Relaxed point defects in K2SnO2 (P-1)

Each is one defect in a periodic cell, named by the atoms that it adds and removes. Nearby atoms may have rearranged, and its site needn't be the most stable one. Unless it was free, the lattice is the bulk crystal's, which may come from another functional.

F in place of one O atom (FK24O23Sn12, charge -1), loosely relaxed in r2SCAN:
60
Lattice="0.3145 -5.68 -9.2389 0.2492 7.454 -9.3026 10.7263 6.5714 -0.0815" pbc="T T T"
K 1.373 1.261 -16.792
O 5.249 5.329 -15.263
O 8.379 4.886 -15.065
Sn 6.824 6.037 -14.24
K 4.833 2.993 -13.938
K 10.332 6.298 -13.891
K 3.182 6.259 -13.824
Sn 8.297 3.305 -13.662
Sn 1.169 3.246 -13.637
O 6.808 4.524 -12.789
O 10.339 10.939 -12.827
O 9.892 3.887 -12.598
O 2.709 3.835 -12.487
K 6.525 8.089 -11.051
K 3.085 1.469 -11.012
K 1.175 -1.945 -10.93
K 4.805 4.624 -10.917
K 8.152 11.234 -10.866
K 4.449 -2.046 -10.645
K 8.26 4.912 -10.593
K 1.022 4.764 -10.521
Sn 2.859 7.854 -10.471
Sn 10.092 7.945 -10.518
Sn 6.7 1.507 -10.344
O 5.102 2.377 -9.452
O 8.634 8.841 -9.505
O 1.531 -4.234 -9.443
O 0.996 2.14 -9.357
O 8.352 2.551 -9.429
O 4.472 8.578 -9.376
O 10.353 6.235 -9.267
O 9.78 12.723 -9.271
O 2.674 -0.541 -9.154
O 3.087 6.135 -9.217
F 6.294 -1.595 -9.138
O 6.221 6.046 -9.075
Sn 8.418 0.67 -8.25
Sn 1.268 0.418 -8.12
K 3.049 3.538 -8.051
Sn 4.698 6.893 -8.107
K 10.302 3.669 -8.036
K 6.565 9.614 -7.806
K 9.977 10.433 -7.781
K 4.932 0.095 -7.738
K 3.018 -2.835 -7.636
K 6.566 3.742 -7.629
K 8.355 6.833 -7.557
O 1.378 4.561 -6.111
O 8.599 4.589 -6
O 4.483 4.05 -5.846
O 0.967 -2.601 -5.698
K 0.861 2.119 -4.872
Sn 2.908 5.104 -4.925
Sn 10.164 5.104 -4.859
K 8.134 2.125 -4.792
Sn 4.421 2.357 -4.592
K 6.456 5.364 -4.494
O 2.836 3.417 -3.674
O 5.937 2.885 -3.392
K 9.865 7.22 -1.868

F in place of one O atom (FK24O23Sn12, atomic moments summing to 0.5 μB), loosely relaxed in r2SCAN:
60
Lattice="0.3145 -5.68 -9.2389 0.2492 7.454 -9.3026 10.7263 6.5714 -0.0815" pbc="T T T"
K 1.439 1.185 -16.783
F 4.981 5.141 -15.558
O 8.47 4.973 -15.073
Sn 7.152 6.245 -14.074
K 4.816 2.984 -14.031
K 3.22 6.195 -13.88
Sn 8.301 3.327 -13.756
K 10.516 6.257 -13.776
Sn 1.143 3.262 -13.655
O 6.772 4.539 -12.907
O 10.362 11.022 -12.849
O 9.844 3.796 -12.574
O 2.715 3.851 -12.547
K 6.546 8.065 -11.056
K 2.97 1.458 -11.04
K 8.317 11.186 -10.971
K 1.192 -1.975 -10.905
K 4.774 4.617 -10.943
K 8.23 4.834 -10.625
K 4.681 -1.809 -10.523
K 1.069 4.763 -10.525
Sn 2.876 7.886 -10.51
Sn 10.072 7.984 -10.5
Sn 6.497 1.358 -10.433
O 1.438 -4.327 -9.506
O 5.032 2.288 -9.451
O 8.611 8.895 -9.476
O 4.482 8.694 -9.414
O 0.991 2.137 -9.299
O 8.118 2.118 -9.347
O 10.316 6.226 -9.293
O 6.748 -0.368 -9.207
O 6.23 6.041 -9.157
O 3.143 6.194 -9.234
O 9.771 12.587 -9.165
O 2.673 -0.552 -9.133
Sn 4.772 6.984 -8.17
Sn 1.231 0.389 -8.118
Sn 8.385 0.392 -8.105
K 10.157 3.555 -8.087
K 3.062 3.559 -8.034
K 6.609 10.162 -8.023
K 2.79 -2.91 -7.752
K 6.514 3.726 -7.673
K 10.114 10.297 -7.701
K 8.305 6.88 -7.591
K 4.73 0.262 -7.521
O 8.588 4.538 -6.083
O 1.463 4.507 -6.049
O 0.926 -2.629 -5.772
O 4.522 3.92 -5.795
Sn 10.151 5.127 -4.965
Sn 3.007 5.083 -4.905
K 0.95 2.081 -4.754
K 8.141 2.143 -4.763
K 6.484 5.353 -4.572
Sn 4.464 2.338 -4.402
O 2.922 3.492 -3.525
O 6.007 2.946 -3.272
K 9.775 7.106 -1.849

F in place of one O atom (FK24O23Sn12, charge +1), loosely relaxed in r2SCAN:
60
Lattice="0.3145 -5.68 -9.2389 0.2492 7.454 -9.3026 10.7263 6.5714 -0.0815" pbc="T T T"
K 1.451 1.188 -16.762
O 5.342 5.427 -15.319
O 8.326 4.761 -15.032
Sn 6.901 6.102 -14.325
K 4.793 2.968 -14.056
K 10.378 6.255 -13.862
K 3.175 6.27 -13.833
Sn 8.397 3.133 -13.749
Sn 1.148 3.305 -13.696
O 10.365 11.029 -12.857
F 6.731 4.393 -12.733
O 9.834 3.797 -12.583
O 2.719 3.851 -12.57
K 2.96 1.461 -11.067
K 6.532 8.042 -11.103
K 8.328 11.19 -10.997
K 1.222 -1.966 -10.896
K 4.691 4.629 -10.901
K 4.683 -1.798 -10.547
Sn 6.517 1.396 -10.476
K 1.066 4.766 -10.534
K 8.258 4.756 -10.527
Sn 2.885 7.928 -10.452
Sn 10.029 7.939 -10.52
O 5.043 2.315 -9.499
O 8.589 8.876 -9.503
O 1.497 -4.264 -9.398
O 0.946 2.126 -9.38
O 4.529 8.696 -9.391
O 6.741 -0.345 -9.268
O 8.135 2.113 -9.334
O 10.307 6.205 -9.297
O 6.245 6.02 -9.205
O 3.157 6.211 -9.203
O 2.67 -0.535 -9.122
O 9.767 12.595 -9.147
Sn 4.82 6.968 -8.17
Sn 1.211 0.408 -8.136
Sn 8.347 0.376 -8.122
K 6.602 10.112 -8.14
K 3.027 3.561 -8.035
K 10.226 3.558 -8.048
K 6.505 3.722 -7.669
K 10.084 10.275 -7.726
K 2.968 -2.83 -7.635
K 4.705 0.358 -7.596
K 8.297 6.853 -7.614
O 8.58 4.535 -6.082
O 1.407 4.489 -6.024
O 0.947 -2.546 -5.758
O 4.491 3.925 -5.816
Sn 10.124 5.148 -4.955
Sn 2.972 5.069 -4.904
K 8.155 2.147 -4.777
K 1.008 2.073 -4.748
K 6.456 5.336 -4.582
Sn 4.485 2.343 -4.429
O 2.942 3.47 -3.532
O 6.027 2.939 -3.294
K 9.852 7.103 -1.776
